Relaxed surfaces of Ti3Cu3O (Fd-3m)

Miller indices refer to the conventional cell with roughly a = 11.2 Å. A slab's termination, or an adsorbate's site, needn't be the most stable one. Unless it was free, the lattice is the bulk crystal's, which may come from another functional.

A (111) slab with CuO beyond the crystal's formula (25 Cu, 9 O and 24 Ti atoms, net moment 7.1 μB), relaxed in r2SCAN:
58
Lattice="7.896 0 0 -3.948 6.8381 0 0 0 27.5941" pbc="T T F"
O 1.939 3.439 7.593
Cu 4.031 0.131 7.686
Cu 5.85 3.282 7.686
Cu 6.174 0.994 8.188
Ti 3.366 2.615 8.542
Ti 0.521 2.625 8.608
Ti 1.936 5.075 8.608
Cu 1.861 0.352 8.721
Cu -0.743 4.988 8.731
Cu 4.573 5.05 8.721
Ti 4.484 0.298 10.173
Ti 5.932 2.806 10.173
Ti 7.394 0.29 10.257
O 3.943 2.282 10.518
O 0.005 2.291 10.587
Cu -1.999 5.713 10.626
O 1.967 5.689 10.587
Ti 1.976 1.715 10.929
Ti 3.451 4.269 10.929
Ti 0.47 4.287 10.954
Cu -1.976 4.16 12.454
Cu -3.296 6.462 12.492
Cu -0.643 6.469 12.454
Ti -0.487 1.997 12.605
Ti 4.453 1.988 12.562
Ti 1.975 6.261 12.605
Cu 1.976 3.418 12.956
Cu 1.974 1.14 13.797
O 5.922 1.14 13.797
Cu 0 4.559 13.797
Cu 3.948 4.559 13.797
Cu -1.976 5.7 14.638
Ti 4.435 0.282 14.989
Ti 7.391 0.292 15.033
Ti 5.921 2.856 14.989
Cu 0.643 2.648 15.14
Cu 3.296 2.656 15.103
Cu 1.976 4.957 15.14
Ti -0.47 4.83 16.641
Ti 1.972 0.564 16.666
Ti 4.445 4.848 16.666
O -1.967 3.429 17.007
Cu 1.999 3.404 16.969
O -0.005 6.827 17.007
O -3.943 6.835 17.077
Ti 4.45 1.99 17.337
Ti -0.536 1.982 17.421
Ti 1.964 6.312 17.421
Cu 2.087 1.927 18.873
Cu 0.743 4.13 18.863
Cu 3.323 4.067 18.873
Ti -1.936 4.043 18.986
Ti -0.521 6.493 18.986
Ti -3.366 6.502 19.052
Cu 5.67 1.285 19.407
Cu -0.083 2.148 19.908
Cu 2.046 5.835 19.908
O -1.939 5.679 20.001

A (111) slab with O2 beyond the crystal's formula (48 Cu, 18 O and 48 Ti atoms, net moment 14.8 μB), relaxed in r2SCAN:
114
Lattice="7.896 0 0 0 13.6763 0 0 0 27.5941" pbc="T T F"
O 5.936 3.394 7.589
O 1.995 10.304 7.6
Cu 2.033 3.282 7.697
Cu 7.799 6.975 7.687
Cu 5.935 10.162 7.716
Cu 1.988 0.968 8.21
Cu 5.663 7.851 8.18
Ti 0.563 9.476 8.545
Ti 4.505 2.603 8.576
Ti 7.385 2.62 8.581
Ti 5.951 5.042 8.607
Ti 3.405 9.471 8.607
Cu 0.735 4.992 8.717
Cu 3.314 5.06 8.719
Cu 2.076 7.199 8.712
Ti 1.983 11.922 8.655
Cu 4.626 11.913 8.74
Cu 7.235 11.909 8.727
Cu 5.936 0.362 8.763
Ti 0.524 0.291 10.21
Ti 3.434 0.289 10.216
Ti 1.983 2.801 10.164
Ti 4.445 7.131 10.249
Ti 7.352 7.14 10.165
Ti 5.904 9.641 10.178
O 7.895 9.127 10.518
O 0.007 2.289 10.558
O 3.956 2.287 10.554
Cu 1.989 5.714 10.617
O 5.928 5.686 10.577
O 3.936 9.134 10.585
O 1.975 12.527 10.613
Cu 5.931 12.546 10.636
Ti 5.93 1.727 10.919
Ti 4.433 4.282 10.934
Ti 7.428 4.285 10.945
Ti 1.965 8.56 10.923
Ti 0.475 11.118 10.946
Ti 3.479 11.129 10.956
Cu 1.979 4.16 12.448
Cu 0.643 6.474 12.448
Cu 3.294 6.461 12.485
Cu 5.919 10.992 12.46
Cu 4.596 13.299 12.48
Cu 7.249 13.305 12.477
Ti 0.502 1.989 12.577
Ti 3.456 1.99 12.578
Ti 5.92 6.263 12.599
Ti 4.428 8.836 12.607
Ti 7.389 8.826 12.563
Ti 1.974 13.1 12.611
Cu 5.926 3.422 12.95
Cu 1.968 10.255 12.958
O 1.974 1.14 13.797
Cu 5.922 1.14 13.797
Cu 0.005 4.563 13.787
Cu 3.953 4.557 13.797
Cu 1.974 7.978 13.797
O 5.922 7.978 13.797
Cu 3.943 11.393 13.807
Cu 7.891 11.399 13.798
Cu 1.98 5.701 14.636
Cu 5.918 12.534 14.644
Ti 0.492 0.289 15.017
Ti 3.446 0.291 15.017
Ti 1.974 2.856 14.983
Ti 4.455 7.13 15.032
Ti 7.416 7.12 14.987
Ti 5.924 9.693 14.995
Cu 4.595 2.651 15.117
Cu 7.248 2.656 15.114
Cu 5.925 4.963 15.134
Cu 0.654 9.495 15.11
Cu 3.305 9.482 15.146
Cu 1.969 11.796 15.146
Ti 0.469 4.827 16.638
Ti 3.473 4.838 16.648
Ti 4.416 11.671 16.649
Ti 5.914 0.552 16.675
Ti 1.983 7.396 16.671
Ti 7.411 11.674 16.66
O 1.973 3.428 16.981
Cu 5.913 3.41 16.958
O 0.012 6.822 17.009
Cu 1.959 10.242 16.977
O 5.916 10.269 17.017
O 3.941 13.667 17.036
O 7.888 13.668 17.04
O 3.949 6.829 17.076
Ti 7.399 8.825 17.345
Ti 0.514 1.99 17.378
Ti 3.424 1.989 17.384
Ti 5.94 6.315 17.416
Ti 4.492 8.816 17.429
Ti 1.965 13.155 17.43
Cu 5.908 1.917 18.831
Ti 1.965 4.034 18.939
Cu 4.609 4.047 18.867
Cu 7.218 4.042 18.854
Cu 1.872 8.757 18.882
Cu 0.634 10.896 18.875
Cu 3.213 10.963 18.877
Ti 0.543 6.485 18.987
Ti 3.385 6.48 19.05
Ti 5.893 10.914 18.987
Ti 4.459 13.336 19.013
Ti 7.339 13.352 19.018
Cu 1.96 1.312 19.384
Cu 6.181 8.104 19.414
Cu 5.909 5.793 19.879
Cu 4.045 8.981 19.907
Cu 1.915 12.674 19.898
O 1.953 5.652 19.995
O 5.908 12.562 20.006

A (111) slab with Cu2Ti3O2 beyond the crystal's formula (23 Cu, 9 O and 24 Ti atoms, net moment 8.4 μB), relaxed in r2SCAN:
56
Lattice="7.896 0 0 -3.948 6.8381 0 0 0 27.5941" pbc="T T F"
O 1.97 3.417 7.595
Cu 4.039 0.052 7.729
Cu 6.063 1.221 8.201
Ti 3.377 2.569 8.579
Ti 1.939 5.059 8.579
Cu 1.859 0.302 8.725
Ti 0.556 2.6 8.654
Cu -0.783 4.878 8.725
Cu 4.614 4.943 8.753
Ti 4.487 0.311 10.173
Ti 7.382 0.305 10.203
Ti 5.929 2.821 10.203
O 0.01 2.285 10.605
O 3.937 2.273 10.555
Cu -1.983 5.693 10.626
O 1.963 5.692 10.555
Ti 3.431 4.26 10.912
Ti 1.975 1.678 10.95
Ti 0.466 4.29 10.95
Cu -1.976 4.168 12.472
Cu -3.301 6.462 12.472
Cu -0.637 6.471 12.454
Ti -0.49 1.997 12.604
Ti 4.446 1.998 12.579
Ti 1.979 6.271 12.579
Cu 1.973 3.418 12.954
Cu 1.974 1.14 13.797
O 5.922 1.14 13.797
Cu 0 4.559 13.797
Cu 3.948 4.559 13.797
Cu -1.973 5.699 14.64
Ti 4.438 0.283 14.99
Ti 7.398 0.282 15.015
Ti 5.917 2.847 15.015
Cu 0.637 2.647 15.14
Cu 3.301 2.655 15.122
Cu 1.976 4.95 15.122
Ti 1.973 0.602 16.644
Ti -0.466 4.827 16.644
Ti 4.465 4.857 16.682
O 0.011 0.007 17.039
O -1.963 3.425 17.039
Cu 1.983 3.425 16.968
O -0.01 6.833 16.989
Ti -0.539 1.968 17.421
Ti 4.462 1.974 17.391
Ti 1.967 6.297 17.391
Cu 3.282 4.174 18.841
Cu 2.089 1.978 18.869
Cu 0.783 4.239 18.869
Ti -0.556 6.517 18.94
Ti -1.939 4.058 19.015
Ti -3.377 6.549 19.015
Cu 5.781 1.058 19.393
Cu -0.091 2.227 19.865
O -1.97 5.701 19.999

A (111) slab with Cu3O beyond the crystal's formula (27 Cu, 9 O and 24 Ti atoms, net moment 5.1 μB), relaxed in r2SCAN:
60
Lattice="7.896 0 0 -3.948 6.8381 0 0 0 27.5941" pbc="T T F"
Cu 4.005 0.033 7.597
Cu 7.839 0.033 7.597
O 1.974 3.419 7.594
Cu 5.922 3.354 7.597
Cu 5.922 1.14 8.234
Ti 0.543 2.593 8.561
Ti 3.405 2.593 8.561
Ti 1.974 5.071 8.561
Cu 1.974 0.337 8.758
Cu -0.695 4.96 8.758
Cu 4.643 4.96 8.758
Ti 4.45 0.29 10.193
Ti 7.394 0.29 10.193
Ti 5.922 2.84 10.193
O 0.006 2.283 10.559
O 3.942 2.283 10.559
Cu -1.974 5.698 10.646
O 1.974 5.691 10.559
Ti 1.974 1.721 10.941
Ti 0.503 4.268 10.941
Ti 3.445 4.268 10.941
Cu -1.974 4.158 12.472
Cu -3.308 6.469 12.472
Cu -0.64 6.469 12.472
Ti -0.499 1.991 12.584
Ti 4.447 1.991 12.584
Ti 1.974 6.275 12.584
Cu 1.974 3.419 12.963
Cu 1.974 1.14 13.797
O 5.922 1.14 13.797
Cu 0 4.559 13.797
Cu 3.948 4.559 13.797
Cu -1.974 5.698 14.631
Ti 4.447 0.288 15.01
Ti 7.397 0.288 15.01
Ti 5.922 2.842 15.01
Cu 0.64 2.649 15.122
Cu 3.308 2.649 15.122
Cu 1.974 4.96 15.122
Ti 1.974 0.559 16.654
Ti -0.503 4.849 16.654
Ti 4.451 4.849 16.654
Cu 1.974 3.419 16.948
O -1.974 3.426 17.035
O -3.942 6.834 17.035
O -0.006 6.834 17.035
Ti -0.502 1.99 17.401
Ti 4.45 1.99 17.401
Ti 1.974 6.278 17.401
Cu 1.974 1.942 18.836
Cu 0.695 4.157 18.836
Cu 3.253 4.157 18.836
Ti -1.974 4.046 19.033
Ti -3.405 6.524 19.033
Ti -0.543 6.524 19.033
Cu 5.922 1.14 19.36
Cu -0.057 2.247 19.997
Cu 4.005 2.247 19.997
O -1.974 5.698 20
Cu 1.974 5.764 19.997

A (111) slab with Cu4O2 beyond the crystal's formula (52 Cu, 18 O and 48 Ti atoms, net moment 14.4 μB), relaxed in r2SCAN:
118
Lattice="7.896 0 0 0 13.6763 0 0 0 29.2206" pbc="T T F"
Cu 1.978 5.704 7.631
Cu 1.977 3.298 8.393
O 5.941 3.387 8.39
Cu 4.054 6.895 8.402
Cu 7.802 6.897 8.402
O 1.97 10.282 8.426
Cu 3.878 0.041 8.529
Cu 1.774 1.021 9.006
Cu 5.926 8.205 9.015
Ti 4.504 2.578 9.345
Ti 5.931 5.057 9.338
Ti 7.363 2.582 9.401
Ti 0.558 9.423 9.417
Ti 3.398 9.433 9.422
Ti 2.002 11.906 9.424
Cu 6.039 0.305 9.543
Cu 0.675 4.945 9.538
Cu 3.284 4.938 9.528
Cu 1.98 7.204 9.55
Cu 4.73 11.715 9.56
Cu 7.229 11.793 9.591
Ti 3.416 0.282 11.008
Ti 1.963 2.78 10.976
Ti 4.484 7.168 10.986
Ti 7.369 7.166 10.986
Ti 0.491 0.271 11.066
Ti 5.928 9.713 11.066
O 3.952 2.267 11.332
O 5.923 5.696 11.326
O 7.89 2.276 11.386
Cu 1.981 5.692 11.412
O 0.012 9.126 11.399
O 3.945 9.127 11.399
O 1.982 12.527 11.406
Cu 5.926 12.541 11.461
Ti 5.918 1.71 11.734
Ti 4.449 4.264 11.723
Ti 7.405 4.279 11.739
Ti 1.979 8.526 11.783
Ti 0.507 11.108 11.765
Ti 3.465 11.114 11.772
Cu 1.971 4.158 13.249
Cu 0.644 6.468 13.258
Cu 3.303 6.471 13.257
Cu 5.926 11.017 13.318
Cu 4.586 13.306 13.285
Cu 7.247 13.295 13.312
Ti 0.49 1.989 13.404
Ti 3.442 1.986 13.373
Ti 5.919 6.288 13.366
Ti 4.441 8.845 13.424
Ti 7.408 8.842 13.422
Ti 1.974 13.093 13.428
Cu 5.918 3.413 13.744
Cu 1.978 10.263 13.79
O 1.974 1.14 14.61
Cu 5.922 1.14 14.61
Cu 3.945 4.558 14.573
Cu 7.892 4.553 14.579
Cu 1.974 7.978 14.61
O 5.922 7.978 14.61
Cu 0.003 11.398 14.648
Cu 3.952 11.403 14.642
Cu 1.97 5.692 15.431
Cu 5.926 12.543 15.477
Ti 0.506 0.294 15.848
Ti 3.458 0.291 15.817
Ti 1.974 2.862 15.793
Ti 4.436 7.113 15.798
Ti 7.403 7.11 15.797
Cu 7.258 2.65 15.936
Cu 4.597 2.661 15.909
Cu 5.918 4.939 15.903
Ti 5.925 9.667 15.855
Cu 0.645 9.485 15.963
Cu 3.304 9.487 15.963
Cu 1.977 11.797 15.972
Ti 0.483 4.842 17.449
Ti 1.969 7.43 17.438
Ti 5.926 0.57 17.487
Ti 3.441 4.848 17.455
Ti 4.439 11.676 17.482
Ti 7.395 11.691 17.498
O 3.954 0.003 17.835
O 1.966 3.428 17.814
Cu 5.918 3.415 17.76
O 0.003 6.828 17.822
O 3.936 6.829 17.822
Cu 1.967 10.264 17.808
O 7.892 0.012 17.889
O 5.921 10.26 17.895
Ti 0.532 1.997 18.213
Ti 3.457 2.008 18.155
Ti 5.916 6.243 18.154
Ti 4.475 8.789 18.235
Ti 7.36 8.787 18.234
Ti 1.985 13.176 18.245
Cu 4.615 4.162 19.63
Cu 5.805 1.974 19.677
Cu 7.114 4.241 19.661
Cu 1.968 8.751 19.671
Cu 0.664 11.018 19.692
Cu 3.273 11.011 19.683
Ti 1.946 4.049 19.796
Ti 0.55 6.522 19.798
Ti 3.39 6.532 19.803
Ti 4.481 13.374 19.82
Ti 5.913 10.899 19.883
Ti 7.34 13.378 19.875
Cu 2.174 1.258 20.215
Cu 5.918 7.751 20.205
Cu 0.07 2.238 20.691
O 1.978 5.673 20.795
Cu 4.042 9.058 20.819
Cu 7.79 9.061 20.819
O 5.903 12.568 20.831
Cu 1.971 12.658 20.828
Cu 1.97 10.252 21.589

A (111) slab with Cu6O2 beyond the crystal's formula (54 Cu, 18 O and 48 Ti atoms, net moment 13.5 μB), relaxed in r2SCAN:
120
Lattice="7.896 0 0 0 13.6763 0 0 0 29.2206" pbc="T T F"
Cu 1.981 5.657 7.627
Cu 1.982 3.283 8.402
O 5.943 3.414 8.4
Cu 4.007 6.861 8.357
Cu 7.86 6.863 8.36
O 1.988 10.283 8.412
Cu 3.852 0.122 8.493
Cu 5.985 10.223 8.463
Cu 1.733 1.016 9.015
Cu 5.931 7.97 9.028
Ti 4.509 2.606 9.354
Ti 7.357 2.599 9.412
Ti 5.936 5.089 9.351
Ti 0.557 9.433 9.364
Ti 3.428 9.442 9.369
Ti 1.999 11.906 9.426
Cu 6.012 0.346 9.548
Cu 3.281 4.93 9.549
Cu 1.986 7.205 9.548
Cu 0.682 4.933 9.558
Cu 4.666 11.837 9.565
Cu 7.274 11.913 9.558
Ti 3.413 0.286 10.998
Ti 1.96 2.786 10.992
Ti 4.466 7.143 11.01
Ti 7.392 7.142 11.009
Ti 5.928 9.702 11
Ti 0.492 0.281 11.08
O 3.95 2.269 11.335
O 7.884 2.279 11.398
Cu 1.982 5.699 11.425
O 5.924 5.691 11.356
O 0.008 9.133 11.361
O 3.953 9.132 11.366
O 1.979 12.531 11.409
Cu 5.938 12.551 11.455
Ti 4.452 4.263 11.741
Ti 1.98 8.555 11.746
Ti 5.915 1.715 11.751
Ti 7.401 4.276 11.756
Ti 0.5 11.112 11.754
Ti 3.462 11.113 11.768
Cu 1.971 4.161 13.261
Cu 0.649 6.467 13.272
Cu 3.299 6.472 13.271
Cu 5.926 11.003 13.288
Cu 4.587 13.305 13.278
Cu 7.247 13.294 13.315
Ti 0.486 1.995 13.418
Ti 3.439 1.987 13.377
Ti 5.921 6.278 13.391
Ti 4.45 8.833 13.399
Ti 7.401 8.833 13.397
Ti 1.974 13.093 13.429
Cu 5.918 3.419 13.766
Cu 1.975 10.255 13.772
O 1.974 1.14 14.61
Cu 5.922 1.14 14.61
Cu 3.943 4.566 14.59
Cu 7.894 4.561 14.601
Cu 1.974 7.978 14.61
O 5.922 7.978 14.61
Cu 0.005 11.39 14.63
Cu 3.95 11.395 14.62
Cu 1.973 5.701 15.449
Cu 5.926 12.536 15.454
Ti 0.509 0.293 15.843
Ti 3.462 0.284 15.803
Ti 1.974 2.862 15.791
Ti 4.443 7.122 15.824
Ti 7.394 7.123 15.821
Ti 5.923 9.678 15.83
Cu 4.597 2.662 15.906
Cu 7.257 2.651 15.942
Cu 5.918 4.953 15.933
Cu 0.649 9.484 15.949
Cu 3.299 9.488 15.948
Cu 1.977 11.795 15.959
Ti 5.929 0.565 17.47
Ti 0.486 4.842 17.452
Ti 3.448 4.843 17.466
Ti 1.968 7.4 17.475
Ti 4.443 11.68 17.465
Ti 7.392 11.693 17.48
O 3.96 0.001 17.822
O 1.969 3.425 17.811
Cu 5.906 3.405 17.766
Cu 1.966 10.257 17.796
O 7.894 0.011 17.885
O 3.94 6.822 17.86
O 7.891 6.824 17.854
O 5.92 10.264 17.864
Ti 3.456 1.999 18.141
Ti 0.535 1.994 18.223
Ti 5.916 6.254 18.221
Ti 4.452 8.813 18.211
Ti 7.378 8.813 18.211
Ti 1.988 13.169 18.229
Cu 5.832 1.934 19.672
Cu 4.57 4.043 19.663
Cu 7.178 4.119 19.656
Cu 1.962 8.751 19.672
Cu 0.667 11.025 19.672
Cu 3.266 11.022 19.663
Ti 1.949 4.05 19.795
Ti 4.487 13.357 19.808
Ti 0.52 6.514 19.852
Ti 3.391 6.523 19.856
Ti 5.908 10.866 19.869
Ti 7.335 13.35 19.866
Cu 2.215 1.263 20.206
Cu 5.913 7.986 20.192
Cu 0.096 2.158 20.728
O 1.96 5.672 20.809
Cu 5.859 5.733 20.757
O 5.901 12.542 20.82
Cu 1.966 12.672 20.819
Cu 3.984 9.092 20.86
Cu 7.837 9.095 20.864
Cu 1.967 10.298 21.593

A (111) slab with Cu2Ti6O6 beyond the crystal's formula (50 Cu, 22 O and 54 Ti atoms, net moment 21.2 μB), relaxed in r2SCAN:
126
Lattice="7.896 0 0 0 13.6763 0 0 0 28.3814" pbc="T T F"
Ti 4.514 2.662 7.577
Ti 7.33 2.662 7.577
Ti 1.974 11.908 7.595
O 5.922 1.149 7.702
Cu 1.974 1.155 7.65
Cu 5.922 7.927 7.713
O 0.174 4.484 7.792
O 3.774 4.484 7.792
O 3.972 11.628 7.775
O 7.872 11.628 7.775
O 1.974 7.553 7.942
Ti 0.429 6.432 8.24
Ti 3.519 6.432 8.24
Ti 5.922 10.878 8.175
Ti 4.468 13.475 8.288
Ti 7.376 13.475 8.288
Ti 1.974 3.913 8.395
Cu 4.607 8.752 9.536
Cu 7.237 8.752 9.536
Cu 0.662 1.882 9.645
Cu 3.286 1.882 9.645
Cu 5.922 6.47 9.599
Ti 1.974 8.589 9.592
Cu 1.974 13.336 9.627
Ti 5.922 1.727 9.831
Ti 4.453 4.316 9.81
Ti 7.391 4.316 9.81
Ti 0.462 11.095 9.755
Ti 3.486 11.095 9.755
Cu 1.974 5.654 10.235
Cu 5.922 12.561 10.186
Cu 0.016 6.881 10.934
Cu 3.932 6.881 10.934
O 1.974 10.258 10.933
Cu 5.922 10.254 10.93
O 5.922 3.426 11.008
Cu 0.01 13.665 11.014
Cu 3.938 13.665 11.014
Cu 1.974 3.379 11.051
Cu 1.974 1.119 11.825
Cu 5.922 7.985 11.764
Ti 4.423 2.566 12.173
Ti 7.421 2.566 12.173
Ti 5.922 5.149 12.171
Ti 0.508 9.397 12.151
Ti 3.44 9.397 12.151
Ti 1.974 11.961 12.16
Cu 5.922 0.386 12.338
Cu 0.641 4.957 12.323
Cu 3.307 4.957 12.323
Cu 1.974 7.236 12.296
Cu 4.603 11.747 12.313
Cu 7.241 11.747 12.313
Ti 0.5 0.276 13.814
Ti 3.448 0.276 13.814
Ti 1.974 2.833 13.83
Ti 4.45 7.142 13.797
Ti 7.394 7.142 13.797
Ti 5.922 9.68 13.796
O 0 2.279 14.191
O 3.948 2.279 14.191
Cu 1.974 5.722 14.189
O 5.922 5.717 14.197
O 0 9.118 14.191
O 3.948 9.118 14.191
O 1.974 12.518 14.184
Cu 5.922 12.513 14.192
Ti 5.922 1.725 14.551
Ti 4.448 4.282 14.568
Ti 7.396 4.282 14.568
Ti 1.974 8.555 14.585
Ti 0.502 11.093 14.584
Ti 3.446 11.093 14.584
Cu 1.974 4.173 16.044
Cu 0.655 6.488 16.068
Cu 3.293 6.488 16.068
Cu 5.922 10.999 16.085
Cu 4.589 13.278 16.058
Cu 7.255 13.278 16.058
Ti 0.475 1.993 16.208
Ti 3.473 1.993 16.208
Ti 5.922 6.274 16.222
Ti 4.456 8.838 16.23
Ti 7.388 8.838 16.23
Ti 1.974 13.086 16.211
Cu 5.922 3.439 16.557
Cu 1.974 10.25 16.617
Cu 5.922 1.179 17.331
O 1.974 1.133 17.374
Cu 3.958 4.57 17.367
Cu 7.886 4.57 17.367
O 5.922 7.977 17.448
Cu 3.964 11.354 17.447
Cu 7.88 11.354 17.447
Cu 1.974 7.981 17.452
Cu 5.922 12.581 18.147
Cu 1.974 5.674 18.195
Ti 0.505 0.243 18.572
Ti 3.443 0.243 18.572
Ti 1.974 2.831 18.55
Ti 4.41 7.14 18.626
Ti 7.434 7.14 18.626
Cu 4.61 2.677 18.737
Cu 7.234 2.677 18.737
Cu 5.922 4.899 18.755
Cu 0.659 9.484 18.846
Cu 3.289 9.484 18.846
Ti 5.922 9.646 18.79
Cu 1.974 11.765 18.782
Ti 5.922 0.646 19.987
Ti 0.52 4.76 20.094
Ti 3.428 4.76 20.094
Ti 4.377 11.803 20.141
Ti 7.467 11.803 20.141
Ti 1.974 7.357 20.206
O 5.922 10.682 20.44
O 4.122 0.074 20.59
O 7.722 0.074 20.59
O 0.024 6.607 20.606
O 3.924 6.607 20.606
O 1.974 3.41 20.679
Cu 5.922 3.404 20.731
Cu 1.974 10.308 20.668
Ti 0.566 1.897 20.804
Ti 3.382 1.897 20.804
Ti 5.922 6.327 20.786

A (111) slab with Cu8O2 beyond the crystal's formula (56 Cu, 18 O and 48 Ti atoms, net moment 11.9 μB), relaxed in r2SCAN:
122
Lattice="7.896 0 0 0 13.6763 0 0 0 29.2206" pbc="T T F"
Cu 1.974 5.705 7.619
Cu 0.067 0.032 8.416
Cu 3.881 0.032 8.416
Cu 1.974 3.37 8.353
O 5.922 3.419 8.404
Cu 3.998 6.872 8.355
Cu 7.846 6.872 8.355
Cu 5.922 10.174 8.416
O 1.974 10.256 8.409
Cu 1.974 1.168 9.046
Cu 5.922 7.951 9.053
Ti 4.491 2.59 9.37
Ti 7.353 2.59 9.37
Ti 5.922 5.084 9.362
Ti 0.534 9.429 9.367
Ti 3.414 9.429 9.367
Ti 1.974 11.905 9.375
Cu 5.922 0.336 9.57
Cu 0.669 4.948 9.559
Cu 3.279 4.948 9.559
Cu 1.974 7.204 9.558
Cu 4.645 11.795 9.568
Cu 7.199 11.795 9.568
Ti 0.5 0.288 11.006
Ti 3.448 0.288 11.006
Ti 1.974 2.831 11.016
Ti 4.453 7.13 11.022
Ti 7.391 7.13 11.022
Ti 5.922 9.683 11.014
O 3.954 2.28 11.37
O 7.89 2.28 11.37
Cu 1.974 5.698 11.433
O 5.922 5.691 11.367
O 0.004 9.122 11.369
O 3.944 9.122 11.369
O 1.974 12.533 11.371
Cu 5.922 12.535 11.458
Ti 1.974 8.556 11.749
Ti 5.922 1.724 11.757
Ti 4.451 4.268 11.752
Ti 7.393 4.268 11.752
Ti 0.504 11.106 11.755
Ti 3.444 11.106 11.755
Cu 1.974 4.164 13.277
Cu 0.649 6.464 13.281
Cu 3.299 6.464 13.281
Cu 5.922 10.999 13.288
Cu 4.588 13.306 13.284
Cu 7.256 13.306 13.284
Ti 0.5 1.99 13.398
Ti 3.448 1.99 13.398
Ti 5.922 6.277 13.399
Ti 4.443 8.831 13.402
Ti 7.401 8.831 13.402
Ti 1.974 13.109 13.4
Cu 5.922 3.419 13.776
Cu 1.974 10.257 13.767
O 1.974 1.14 14.61
Cu 5.922 1.14 14.61
Cu 0.002 4.557 14.608
Cu 3.946 4.557 14.608
Cu 1.974 7.978 14.61
O 5.922 7.978 14.61
Cu 0.002 11.399 14.612
Cu 3.946 11.399 14.612
Cu 5.922 12.537 15.445
Cu 1.974 5.698 15.454
Ti 0.5 0.289 15.822
Ti 3.448 0.289 15.822
Ti 1.974 2.847 15.821
Ti 4.443 7.124 15.819
Ti 7.401 7.124 15.819
Ti 5.922 9.678 15.822
Cu 4.588 2.649 15.937
Cu 7.256 2.649 15.937
Cu 5.922 4.957 15.932
Cu 0.649 9.492 15.939
Cu 3.299 9.492 15.939
Cu 1.974 11.791 15.943
Ti 5.922 0.556 17.463
Ti 0.504 4.85 17.466
Ti 3.444 4.85 17.466
Ti 1.974 7.4 17.471
Ti 4.451 11.688 17.469
Ti 7.393 11.688 17.469
O 1.974 3.423 17.85
Cu 5.922 3.421 17.762
Cu 1.974 10.257 17.787
O 3.954 0 17.851
O 7.89 0 17.851
O 0.004 6.833 17.852
O 3.944 6.833 17.852
O 5.922 10.265 17.853
Ti 0.5 1.991 18.214
Ti 3.448 1.991 18.214
Ti 5.922 6.273 18.207
Ti 4.453 8.826 18.199
Ti 7.391 8.826 18.199
Ti 1.974 13.125 18.205
Cu 5.922 1.943 19.65
Cu 4.645 4.16 19.652
Cu 7.199 4.16 19.652
Cu 1.974 8.752 19.663
Cu 0.669 11.007 19.662
Cu 3.279 11.007 19.662
Ti 1.974 4.05 19.846
Ti 0.534 6.527 19.854
Ti 3.414 6.527 19.854
Ti 5.922 10.872 19.859
Ti 4.491 13.365 19.851
Ti 7.353 13.365 19.851
Cu 1.974 1.111 20.174
Cu 5.922 8.005 20.167
Cu 0.067 2.248 20.805
Cu 3.881 2.248 20.805
O 1.974 5.7 20.812
Cu 5.922 5.782 20.805
O 5.922 12.537 20.816
Cu 3.998 9.084 20.865
Cu 7.846 9.084 20.865
Cu 1.974 12.586 20.867
Cu 1.974 10.251 21.602

A (111) slab with Cu5O beyond the crystal's formula (29 Cu, 9 O and 24 Ti atoms, net moment 6.8 μB), relaxed in r2SCAN:
62
Lattice="7.896 0 0 -3.948 6.8381 0 0 0 29.2206" pbc="T T F"
Cu -1.974 5.698 7.625
Cu 4.004 0.032 8.361
Cu 7.84 0.032 8.361
O 1.974 3.419 8.405
Cu 5.922 3.355 8.361
Cu 5.922 1.14 9.048
Ti 0.535 2.588 9.364
Ti 3.413 2.588 9.364
Ti 1.974 5.081 9.364
Cu 1.974 0.365 9.56
Cu -0.671 4.946 9.56
Cu 4.619 4.946 9.56
Ti 4.453 0.291 11.021
Ti 7.391 0.291 11.021
Ti 5.922 2.836 11.021
O 0.004 2.282 11.367
O 3.944 2.282 11.367
Cu -1.974 5.698 11.435
O 1.974 5.694 11.367
Ti 1.974 1.721 11.755
Ti 0.504 4.268 11.755
Ti 3.444 4.268 11.755
Cu -1.974 4.167 13.281
Cu -3.3 6.464 13.281
Cu -0.648 6.464 13.281
Ti -0.497 1.993 13.402
Ti 4.445 1.993 13.402
Ti 1.974 6.272 13.402
Cu 1.974 3.419 13.768
Cu 1.974 1.14 14.61
O 5.922 1.14 14.61
Cu 0 4.559 14.61
Cu 3.948 4.559 14.61
Cu -1.974 5.698 15.453
Ti 4.445 0.287 15.818
Ti 7.399 0.287 15.818
Ti 5.922 2.846 15.818
Cu 0.648 2.654 15.939
Cu 3.3 2.654 15.939
Cu 1.974 4.95 15.939
Ti 1.974 0.558 17.466
Ti -0.504 4.849 17.466
Ti 4.452 4.849 17.466
Cu 1.974 3.419 17.785
O -1.974 3.424 17.853
O -3.944 6.836 17.853
O -0.004 6.836 17.853
Ti -0.505 1.988 18.199
Ti 4.453 1.988 18.199
Ti 1.974 6.281 18.199
Cu 1.974 1.914 19.66
Cu 0.671 4.172 19.66
Cu 3.277 4.172 19.66
Ti -1.974 4.037 19.857
Ti -3.413 6.529 19.857
Ti -0.535 6.529 19.857
Cu 5.922 1.14 20.172
O -1.974 5.698 20.815
Cu -0.056 2.247 20.86
Cu 4.004 2.247 20.86
Cu 1.974 5.763 20.86
Cu 1.974 3.419 21.596
